Relaxed structures: Fm-3m MgS(100) on R-3c LaAlO3(10-14)

6 cells of MgS(100) on 2 of LaAlO3(10-14), with [011] along [20-2-1]; the film is strained by +3.2% and −2.6% in the plane and +0.0% along its normal. The learned potential PET-MAD placed the film on the substrate, for up to three pairs of terminations. DFT then relaxed up to 6 Å on each side of the interface, with the rest of the substrate held and the rest of the film rigid, and the same atoms of each slab alone.

The interface (28 Al, 28 La, 42 Mg, 84 O and 42 S atoms), relaxed in r2SCAN+rVV10:
224
Lattice="0 7.5583 0 -10.6992 0 0 0 0 50.4" pbc="T T F"
O -6.368 3.742 7.27
O -1.018 3.742 7.27
O -6.383 7.544 7.313
O -1.034 7.544 7.313
O -8.215 1.871 8.178
O -2.865 1.871 8.178
O -8.096 5.635 8.237
La -5.431 5.641 8.235
O -2.747 5.635 8.237
La -0.081 5.641 8.235
La -5.407 1.87 8.271
La -0.058 1.87 8.271
Al -7.858 3.738 8.36
Al -2.508 3.738 8.36
Al -7.878 7.549 8.382
Al -2.529 7.549 8.382
O -9.392 3.794 9.536
O -4.043 3.794 9.536
O -9.45 7.492 9.459
O -4.1 7.492 9.459
O -6.765 3.668 9.786
O -1.415 3.668 9.786
O -6.826 0.053 9.853
O -1.476 0.053 9.853
O -10.573 1.863 10.995
La -8.053 1.879 11.021
O -5.223 1.863 10.995
La -2.703 1.879 11.021
Al -5.355 3.751 10.976
Al -0.006 3.751 10.976
La -8.053 5.626 10.974
O -5.439 5.645 10.957
La -2.703 5.626 10.974
O -0.089 5.645 10.957
Al -10.692 7.535 10.975
Al -5.343 7.535 10.975
O -9.265 7.44 12.217
O -3.915 7.44 12.217
O -6.688 3.67 12.331
O -1.338 3.67 12.331
O -9.368 3.849 12.32
O -4.018 3.849 12.32
O -6.576 0.06 12.438
O -1.226 0.06 12.438
O -8.175 1.868 13.651
La -5.35 1.868 13.651
O -2.825 1.868 13.651
La 0 1.868 13.651
Al -8.024 3.758 13.651
Al -2.675 3.758 13.651
O -7.874 5.647 13.651
La -5.35 5.647 13.651
O -2.524 5.647 13.651
La 0 5.647 13.651
Al -8.024 7.537 13.651
Al -2.675 7.537 13.651
O -6.612 3.655 14.911
O -1.262 3.655 14.911
O -9.437 7.434 14.911
O -4.087 7.434 14.911
O -6.762 0.089 15.061
O -1.413 0.089 15.061
O -9.287 3.868 15.061
O -3.937 3.868 15.061
O -10.549 1.875 16.321
La -8.024 1.875 16.321
O -5.199 1.875 16.321
La -2.675 1.875 16.321
Al -5.35 3.765 16.321
Al 0 3.765 16.321
La -8.024 5.654 16.321
O -5.5 5.654 16.321
La -2.675 5.654 16.321
O -0.15 5.654 16.321
Al -5.35 7.544 16.321
Al 0 7.544 16.321
O -6.762 3.662 17.581
O -1.413 3.662 17.581
O -9.287 7.441 17.581
O -3.937 7.441 17.581
O -6.612 0.096 17.731
O -1.262 0.096 17.731
O -9.437 3.875 17.731
O -4.087 3.875 17.731
O -8.175 1.882 18.99
La -5.35 1.882 18.99
O -2.825 1.882 18.99
La 0 1.882 18.99
Al -8.024 3.772 18.99
Al -2.675 3.772 18.99
O -7.874 5.662 18.99
La -5.35 5.662 18.99
O -2.524 5.662 18.99
La 0 5.662 18.99
Al -8.024 7.551 18.99
Al -2.675 7.551 18.99
O -6.571 3.681 20.208
O -1.233 3.668 20.209
O -6.685 0.089 20.32
O -1.348 0.103 20.32
O -9.368 7.456 20.323
O -9.261 3.873 20.429
O -4.008 7.456 20.359
O -3.898 3.873 20.472
O -10.559 1.89 21.648
La -8.04 1.877 21.591
La -2.696 1.874 21.64
La -8.032 5.681 21.629
O -0.141 5.663 21.642
O -5.182 1.89 21.675
Al -5.339 3.777 21.693
Al -0.018 3.78 21.66
O -5.441 5.663 21.68
La -2.705 5.686 21.719
Al -5.349 7.555 21.693
Al -0.029 7.553 21.658
O -6.808 3.683 22.785
O -1.497 3.679 22.812
O -6.732 0.099 22.871
O -1.421 0.104 22.88
O -9.463 7.472 23.093
O -9.531 3.863 23.169
O -4.108 7.477 23.244
O -4.184 3.856 23.34
Al -7.963 0.015 24.148
Al -7.977 3.765 24.131
O -8.014 5.669 24.138
O -8.223 1.888 24.156
Al -2.509 0.017 24.298
Al -2.53 3.761 24.288
O -2.621 5.672 24.346
O -2.864 1.882 24.416
La -0.004 1.887 24.37
La -5.484 1.887 24.457
La -5.54 5.676 24.52
La -0.033 5.674 24.463
O -1.017 0.038 25.437
O -6.746 3.743 25.416
O -1.027 3.742 25.402
O -6.763 0.037 25.457
S -9.323 1.896 27.245
S -9.323 5.664 27.197
Mg -7.4 0.025 27.343
Mg -7.39 3.757 27.32
Mg -0.523 0.024 27.425
Mg -0.528 3.758 27.411
S -5.536 1.894 27.541
S -5.548 5.667 27.529
S -2.222 1.893 27.712
S -2.22 5.669 27.671
Mg -3.864 0.005 27.898
Mg -3.864 3.778 27.9
S -7.506 0 30.003
Mg -9.289 1.895 30
S -7.504 3.784 30.002
Mg -9.287 5.668 30.018
Mg -5.728 1.893 30.149
S -0.324 3.786 30.102
S -0.322 7.556 30.101
Mg -2.103 1.893 30.192
Mg -5.733 5.67 30.153
Mg -2.103 5.67 30.177
S -3.948 3.787 30.294
S -3.949 7.555 30.291
Mg -7.491 0.002 32.744
Mg -3.925 0.002 32.744
Mg -0.358 0.002 32.744
S -9.274 1.891 32.744
S -5.708 1.891 32.744
S -2.142 1.891 32.744
Mg -7.491 3.781 32.744
Mg -3.925 3.781 32.744
Mg -0.358 3.781 32.744
S -9.274 5.671 32.744
S -5.708 5.671 32.744
S -2.142 5.671 32.744
S -7.491 0.002 35.334
S -3.925 0.002 35.334
S -0.358 0.002 35.334
Mg -9.274 1.891 35.334
Mg -5.708 1.891 35.334
Mg -2.142 1.891 35.334
S -7.491 3.781 35.334
S -3.925 3.781 35.334
S -0.358 3.781 35.334
Mg -9.274 5.671 35.334
Mg -5.708 5.671 35.334
Mg -2.142 5.671 35.334
Mg -7.491 0.002 37.924
Mg -3.925 0.002 37.924
Mg -0.358 0.002 37.924
S -9.274 1.891 37.924
S -5.708 1.891 37.924
S -2.142 1.891 37.924
Mg -7.491 3.781 37.924
Mg -3.925 3.781 37.924
Mg -0.358 3.781 37.924
S -9.274 5.671 37.924
S -5.708 5.671 37.924
S -2.142 5.671 37.924
S -7.492 3.778 40.483
S -3.926 3.778 40.483
S -0.359 3.778 40.483
S -7.492 7.557 40.483
S -3.926 7.557 40.483
S -0.359 7.557 40.483
Mg -9.275 1.891 40.562
Mg -5.708 1.891 40.562
Mg -2.142 1.891 40.562
Mg -9.275 5.67 40.562
Mg -5.708 5.67 40.562
Mg -2.142 5.67 40.562
Mg -7.495 0.002 42.986
Mg -3.928 0.002 42.986
Mg -0.362 0.002 42.986
Mg -7.495 3.781 42.986
Mg -3.928 3.781 42.986
Mg -0.362 3.781 42.986
S -9.276 1.887 43.168
S -5.71 1.887 43.168
S -2.143 1.887 43.168
S -9.276 5.667 43.168
S -5.71 5.667 43.168
S -2.143 5.667 43.168

The strained slab of Fm-3m MgS(100) alone (42 Mg and 42 S atoms), relaxed in r2SCAN+rVV10:
84
Lattice="0 7.5583 0 -10.6992 0 0 0 0 28.8" pbc="T T F"
S -9.274 1.894 6.552
S -5.707 1.894 6.552
S -2.141 1.894 6.552
S -9.274 5.673 6.552
S -5.707 5.673 6.552
S -2.141 5.673 6.552
Mg -7.491 0.005 6.739
Mg -3.924 0.005 6.739
Mg -0.358 0.005 6.739
Mg -7.491 3.784 6.739
Mg -3.924 3.784 6.739
Mg -0.358 3.784 6.739
S -7.49 0.005 9.238
S -3.924 0.005 9.238
S -0.357 0.005 9.238
Mg -9.273 1.895 9.174
Mg -5.707 1.895 9.174
Mg -2.141 1.895 9.174
S -7.49 3.784 9.238
S -3.924 3.784 9.238
S -0.357 3.784 9.238
Mg -9.273 5.674 9.174
Mg -5.707 5.674 9.174
Mg -2.141 5.674 9.174
Mg -7.489 0.006 11.81
Mg -3.923 0.006 11.81
Mg -0.357 0.006 11.81
S -9.273 1.896 11.81
S -5.706 1.896 11.81
S -2.14 1.896 11.81
Mg -7.489 3.785 11.81
Mg -3.923 3.785 11.81
Mg -0.357 3.785 11.81
S -9.273 5.675 11.81
S -5.706 5.675 11.81
S -2.14 5.675 11.81
S -7.489 0.006 14.4
S -3.923 0.006 14.4
S -0.357 0.006 14.4
Mg -9.273 1.896 14.4
Mg -5.706 1.896 14.4
Mg -2.14 1.896 14.4
S -7.489 3.785 14.4
S -3.923 3.785 14.4
S -0.357 3.785 14.4
Mg -9.273 5.675 14.4
Mg -5.706 5.675 14.4
Mg -2.14 5.675 14.4
Mg -7.489 0.006 16.99
Mg -3.923 0.006 16.99
Mg -0.357 0.006 16.99
S -9.273 1.896 16.99
S -5.706 1.896 16.99
S -2.14 1.896 16.99
Mg -7.489 3.785 16.99
Mg -3.923 3.785 16.99
Mg -0.357 3.785 16.99
S -9.273 5.675 16.99
S -5.706 5.675 16.99
S -2.14 5.675 16.99
S -7.49 0.003 19.548
S -3.924 0.003 19.548
S -0.358 0.003 19.548
S -7.49 3.782 19.548
S -3.924 3.782 19.548
S -0.358 3.782 19.548
Mg -9.273 1.895 19.628
Mg -5.707 1.895 19.628
Mg -2.14 1.895 19.628
Mg -9.273 5.674 19.628
Mg -5.707 5.674 19.628
Mg -2.14 5.674 19.628
Mg -7.493 0.006 22.051
Mg -3.927 0.006 22.051
Mg -0.36 0.006 22.051
Mg -7.493 3.785 22.051
Mg -3.927 3.785 22.051
Mg -0.36 3.785 22.051
S -9.274 1.892 22.233
S -5.708 1.892 22.233
S -2.142 1.892 22.233
S -9.274 5.671 22.233
S -5.708 5.671 22.233
S -2.142 5.671 22.233

The interface (28 Al, 28 La, 42 Mg, 84 O and 42 S atoms), relaxed in r2SCAN+rVV10:
224
Lattice="0 7.5583 0 -10.6992 0 0 0 0 50.4" pbc="T T F"
O -9.023 3.75 7.287
O -3.673 3.75 7.287
O -7.03 7.53 7.29
O -1.681 7.53 7.29
La -8.033 1.843 8.237
La -2.683 1.843 8.237
La -8.016 5.625 8.237
La -2.667 5.625 8.237
O -10.662 1.844 8.261
O -5.313 1.844 8.261
O -5.384 5.625 8.259
O -0.035 5.625 8.259
Al -10.488 3.741 8.378
Al -5.138 3.741 8.378
Al -5.562 7.52 8.379
Al -0.212 7.52 8.379
O -6.793 3.704 9.388
O -1.443 3.704 9.388
O -9.258 7.483 9.393
O -3.909 7.483 9.393
O -6.54 0.001 9.889
O -1.19 0.001 9.889
O -9.511 3.781 9.887
O -4.161 3.781 9.887
La -10.692 1.851 10.992
O -8.101 1.855 10.965
La -5.343 1.851 10.992
O -2.752 1.855 10.965
Al -8.023 3.744 10.97
Al -2.673 3.744 10.97
O -7.946 5.633 10.966
La -5.358 5.63 10.992
O -2.597 5.633 10.966
La -0.008 5.63 10.992
Al -8.027 7.523 10.971
Al -2.677 7.523 10.971
O -6.571 3.674 12.184
O -1.222 3.674 12.184
O -9.477 7.453 12.185
O -4.128 7.453 12.185
O -6.819 0.045 12.452
O -1.47 0.045 12.452
O -9.23 3.824 12.453
O -3.88 3.824 12.453
O -10.549 1.861 13.646
La -8.024 1.861 13.646
O -5.199 1.861 13.646
La -2.675 1.861 13.646
Al -5.35 3.75 13.646
Al 0 3.75 13.646
La -8.024 5.64 13.646
O -5.5 5.64 13.646
La -2.675 5.64 13.646
O -0.15 5.64 13.646
Al -5.35 7.53 13.646
Al 0 7.53 13.646
O -6.762 3.647 14.906
O -1.413 3.647 14.906
O -9.287 7.427 14.906
O -3.937 7.427 14.906
O -6.612 0.081 15.056
O -1.262 0.081 15.056
O -9.437 3.861 15.056
O -4.087 3.861 15.056
O -8.175 1.868 16.316
La -5.35 1.868 16.316
O -2.825 1.868 16.316
La 0 1.868 16.316
Al -8.024 3.758 16.316
Al -2.675 3.758 16.316
O -7.874 5.647 16.316
La -5.35 5.647 16.316
O -2.524 5.647 16.316
La 0 5.647 16.316
Al -8.024 7.537 16.316
Al -2.675 7.537 16.316
O -6.612 3.655 17.576
O -1.262 3.655 17.576
O -9.437 7.434 17.576
O -4.087 7.434 17.576
O -6.762 0.089 17.726
O -1.413 0.089 17.726
O -9.287 3.868 17.726
O -3.937 3.868 17.726
O -10.549 1.875 18.986
La -8.024 1.875 18.986
O -5.199 1.875 18.986
La -2.675 1.875 18.986
Al -5.35 3.765 18.986
Al 0 3.765 18.986
La -8.024 5.654 18.986
O -5.5 5.654 18.986
La -2.675 5.654 18.986
O -0.15 5.654 18.986
Al -5.35 7.544 18.986
Al 0 7.544 18.986
O -6.82 3.691 20.189
O -1.47 3.689 20.175
O -9.229 7.47 20.189
O -3.879 7.469 20.175
O -6.564 0.061 20.479
O -1.214 0.064 20.454
O -9.485 3.84 20.48
O -4.135 3.843 20.454
La -10.685 1.887 21.645
La -5.346 1.892 21.646
Al -2.671 3.772 21.649
La -5.363 5.666 21.644
La -0.003 5.671 21.646
Al -2.679 7.551 21.649
O -8.102 1.884 21.684
O -2.756 1.883 21.659
Al -8.016 3.772 21.689
O -7.946 5.663 21.684
O -2.593 5.662 21.658
Al -8.033 7.551 21.689
O -1.189 3.735 22.738
O -4.16 7.514 22.737
O -6.534 3.738 22.769
O -9.514 7.517 22.769
O -1.466 0.034 23.229
O -3.883 3.813 23.229
O -6.85 0.033 23.334
O -9.198 3.811 23.335
Al -5.479 3.776 24.21
Al -0.219 3.777 24.232
Al -10.569 7.555 24.211
Al -5.13 7.556 24.231
O -10.686 1.92 24.282
O -5.284 1.864 24.272
O -0.065 5.644 24.273
O -5.363 5.699 24.282
La -2.679 1.892 24.396
La -2.67 5.671 24.396
La -8.033 1.894 24.5
La -8.015 5.673 24.5
O -6.789 3.763 25.416
O -1.734 3.769 25.358
O -9.257 7.542 25.415
O -3.614 7.549 25.357
Mg -6.296 3.764 27.393
Mg -9.744 7.543 27.394
S -0.877 1.78 27.49
S -8.021 1.875 27.529
S -4.469 1.965 27.497
Mg -2.455 3.767 27.465
S -4.462 5.558 27.49
S -8.017 5.655 27.529
S -0.869 5.744 27.497
Mg -2.885 7.546 27.466
Mg -9.884 3.762 27.789
Mg -6.153 7.541 27.788
Mg -0.91 1.796 30.095
Mg -4.429 1.951 30.096
S -6.257 3.764 30.128
S -2.617 3.762 30.102
Mg -4.427 5.575 30.095
Mg -0.908 5.729 30.096
S -9.78 7.544 30.129
S -2.72 7.542 30.102
Mg -8.018 1.874 30.153
S -9.815 3.763 30.181
Mg -8.018 5.654 30.153
S -6.22 7.542 30.18
S -8.018 1.873 32.724
S -4.452 1.873 32.724
S -0.885 1.873 32.724
Mg -9.801 3.763 32.724
Mg -6.235 3.763 32.724
Mg -2.669 3.763 32.724
S -8.018 5.652 32.724
S -4.452 5.652 32.724
S -0.885 5.652 32.724
Mg -9.801 7.542 32.724
Mg -6.235 7.542 32.724
Mg -2.669 7.542 32.724
Mg -8.018 1.873 35.314
Mg -4.452 1.873 35.314
Mg -0.885 1.873 35.314
S -9.801 3.763 35.314
S -6.235 3.763 35.314
S -2.669 3.763 35.314
Mg -8.018 5.652 35.314
Mg -4.452 5.652 35.314
Mg -0.885 5.652 35.314
S -9.801 7.542 35.314
S -6.235 7.542 35.314
S -2.669 7.542 35.314
S -8.018 1.873 37.904
S -4.452 1.873 37.904
S -0.885 1.873 37.904
Mg -9.801 3.763 37.904
Mg -6.235 3.763 37.904
Mg -2.669 3.763 37.904
S -8.018 5.652 37.904
S -4.452 5.652 37.904
S -0.885 5.652 37.904
Mg -9.801 7.542 37.904
Mg -6.235 7.542 37.904
Mg -2.669 7.542 37.904
Mg -8.019 1.873 40.542
Mg -4.452 1.873 40.542
Mg -0.886 1.873 40.542
S -9.802 3.76 40.463
S -6.236 3.76 40.463
S -2.67 3.76 40.463
Mg -8.019 5.652 40.542
Mg -4.452 5.652 40.542
Mg -0.886 5.652 40.542
S -9.802 7.539 40.463
S -6.236 7.539 40.463
S -2.67 7.539 40.463
Mg -9.805 3.763 42.966
Mg -6.239 3.763 42.966
Mg -2.672 3.763 42.966
Mg -9.805 7.542 42.966
Mg -6.239 7.542 42.966
Mg -2.672 7.542 42.966
S -8.02 1.869 43.148
S -4.453 1.869 43.148
S -0.887 1.869 43.148
S -8.02 5.649 43.148
S -4.453 5.649 43.148
S -0.887 5.649 43.148

The interface (28 Al, 28 La, 42 Mg, 84 O and 42 S atoms), relaxed in r2SCAN+rVV10:
224
Lattice="0 7.5583 0 -10.6992 0 0 0 0 50.4" pbc="T T F"
O -7.047 3.746 7.279
O -1.698 3.746 7.279
O -9.006 7.523 7.277
O -3.656 7.523 7.277
O -10.644 1.879 8.24
La -8.034 1.887 8.244
O -5.295 1.879 8.24
La -2.684 1.887 8.244
La -8.015 5.663 8.244
O -5.403 5.656 8.242
La -2.665 5.663 8.244
O -0.053 5.656 8.242
Al -5.57 3.759 8.364
Al -0.221 3.759 8.364
Al -10.479 7.539 8.364
Al -5.129 7.539 8.364
O -6.769 0.034 9.422
O -1.42 0.034 9.422
O -9.282 3.813 9.427
O -3.932 3.813 9.427
O -6.559 3.696 9.853
O -1.21 3.696 9.853
O -9.491 7.476 9.853
O -4.142 7.476 9.853
La -10.697 1.863 10.992
O -8.128 1.865 10.97
La -5.348 1.863 10.992
O -2.779 1.865 10.97
Al -8.01 3.753 10.976
Al -2.66 3.753 10.976
O -7.919 5.645 10.969
La -5.352 5.641 10.993
O -2.57 5.645 10.969
La -0.003 5.641 10.993
Al -8.039 7.532 10.975
Al -2.69 7.532 10.975
O -6.644 0.058 12.266
O -1.294 0.058 12.266
O -9.403 3.838 12.268
O -4.054 3.838 12.268
O -6.74 3.661 12.376
O -1.391 3.661 12.376
O -9.307 7.439 12.377
O -3.958 7.439 12.377
O -10.549 1.861 13.651
La -8.024 1.861 13.651
O -5.199 1.861 13.651
La -2.675 1.861 13.651
Al -5.35 3.75 13.651
Al 0 3.75 13.651
La -8.024 5.64 13.651
O -5.5 5.64 13.651
La -2.675 5.64 13.651
O -0.15 5.64 13.651
Al -5.35 7.53 13.651
Al 0 7.53 13.651
O -6.762 3.647 14.91
O -1.413 3.647 14.91
O -9.287 7.427 14.91
O -3.937 7.427 14.91
O -6.612 0.081 15.061
O -1.262 0.081 15.061
O -9.437 3.861 15.061
O -4.087 3.861 15.061
O -8.175 1.868 16.32
La -5.35 1.868 16.32
O -2.825 1.868 16.32
La 0 1.868 16.32
Al -8.024 3.758 16.32
Al -2.675 3.758 16.32
O -7.874 5.647 16.32
La -5.35 5.647 16.32
O -2.524 5.647 16.32
La 0 5.647 16.32
Al -8.024 7.537 16.32
Al -2.675 7.537 16.32
O -6.612 3.655 17.58
O -1.262 3.655 17.58
O -9.437 7.434 17.58
O -4.087 7.434 17.58
O -6.762 0.089 17.73
O -1.413 0.089 17.73
O -9.287 3.868 17.73
O -3.937 3.868 17.73
O -10.549 1.875 18.99
La -8.024 1.875 18.99
O -5.199 1.875 18.99
La -2.675 1.875 18.99
Al -5.35 3.765 18.99
Al 0 3.765 18.99
La -8.024 5.654 18.99
O -5.5 5.654 18.99
La -2.675 5.654 18.99
O -0.15 5.654 18.99
Al -5.35 7.544 18.99
Al 0 7.544 18.99
O -6.737 0.076 20.279
O -1.387 0.08 20.265
O -9.312 3.855 20.279
O -3.963 3.859 20.265
O -6.641 3.679 20.405
O -1.293 3.676 20.378
O -9.408 7.458 20.405
O -4.056 7.455 20.379
La -10.688 1.872 21.653
O -8.125 1.868 21.689
La -5.352 1.869 21.656
O -2.78 1.869 21.664
Al -8.05 3.761 21.696
Al -2.696 3.761 21.655
La -10.697 5.649 21.656
O -7.923 5.647 21.689
O -2.569 5.649 21.664
La -5.36 5.651 21.652
Al -7.998 7.54 21.696
Al -2.654 7.541 21.655
O -6.559 0.032 22.821
O -1.214 0.036 22.787
O -9.489 3.812 22.821
O -4.136 3.815 22.787
O -1.438 3.705 23.203
O -3.912 7.484 23.203
O -6.825 3.705 23.309
O -9.224 7.485 23.309
Al -10.563 3.758 24.236
Al -5.485 7.537 24.236
O -10.671 1.831 24.31
O -5.267 1.889 24.296
Al -5.121 3.756 24.258
O -5.378 5.61 24.31
O -0.083 5.668 24.296
Al -0.228 7.535 24.259
La -2.681 1.861 24.398
La -2.669 5.641 24.398
La -8.036 1.857 24.508
La -8.012 5.636 24.508
O -9.25 3.777 25.442
O -3.592 3.767 25.382
O -1.757 7.546 25.382
O -6.797 7.556 25.442
Mg -9.745 3.777 27.42
Mg -6.301 7.556 27.42
S -4.478 1.8 27.527
S -0.878 1.98 27.517
Mg -2.886 3.772 27.483
S -0.868 5.58 27.527
S -4.468 5.759 27.517
Mg -2.46 7.551 27.483
S -8.025 1.886 27.551
S -8.02 5.665 27.551
Mg -9.884 0 27.819
Mg -6.161 3.78 27.819
S -2.622 0 30.131
Mg -4.433 1.813 30.125
Mg -0.915 1.966 30.124
S -2.724 3.78 30.131
Mg -0.913 5.592 30.125
Mg -4.431 5.745 30.123
S -9.819 0 30.211
Mg -8.022 1.888 30.182
S -9.783 3.777 30.16
S -6.226 3.779 30.211
Mg -8.023 5.667 30.182
S -6.262 7.556 30.159
S -8.023 1.889 32.754
S -4.456 1.889 32.754
S -0.89 1.889 32.754
Mg -9.806 3.778 32.754
Mg -6.239 3.778 32.754
Mg -2.673 3.778 32.754
S -8.023 5.668 32.754
S -4.456 5.668 32.754
S -0.89 5.668 32.754
Mg -9.806 7.557 32.754
Mg -6.239 7.557 32.754
Mg -2.673 7.557 32.754
Mg -8.023 1.889 35.344
Mg -4.456 1.889 35.344
Mg -0.89 1.889 35.344
S -9.806 3.778 35.344
S -6.239 3.778 35.344
S -2.673 3.778 35.344
Mg -8.023 5.668 35.344
Mg -4.456 5.668 35.344
Mg -0.89 5.668 35.344
S -9.806 7.557 35.344
S -6.239 7.557 35.344
S -2.673 7.557 35.344
S -8.023 1.889 37.934
S -4.456 1.889 37.934
S -0.89 1.889 37.934
Mg -9.806 3.778 37.934
Mg -6.239 3.778 37.934
Mg -2.673 3.778 37.934
S -8.023 5.668 37.934
S -4.456 5.668 37.934
S -0.89 5.668 37.934
Mg -9.806 7.557 37.934
Mg -6.239 7.557 37.934
Mg -2.673 7.557 37.934
S -9.807 3.775 40.493
S -6.24 3.775 40.493
S -2.674 3.775 40.493
S -9.807 7.554 40.493
S -6.24 7.554 40.493
S -2.674 7.554 40.493
Mg -8.023 1.888 40.572
Mg -4.457 1.888 40.572
Mg -0.89 1.888 40.572
Mg -8.023 5.667 40.572
Mg -4.457 5.667 40.572
Mg -0.89 5.667 40.572
Mg -9.809 3.778 42.995
Mg -6.243 3.778 42.995
Mg -2.676 3.778 42.995
Mg -9.809 7.557 42.995
Mg -6.243 7.557 42.995
Mg -2.676 7.557 42.995
S -8.024 1.885 43.178
S -4.458 1.885 43.178
S -0.891 1.885 43.178
S -8.024 5.664 43.178
S -4.458 5.664 43.178
S -0.891 5.664 43.178
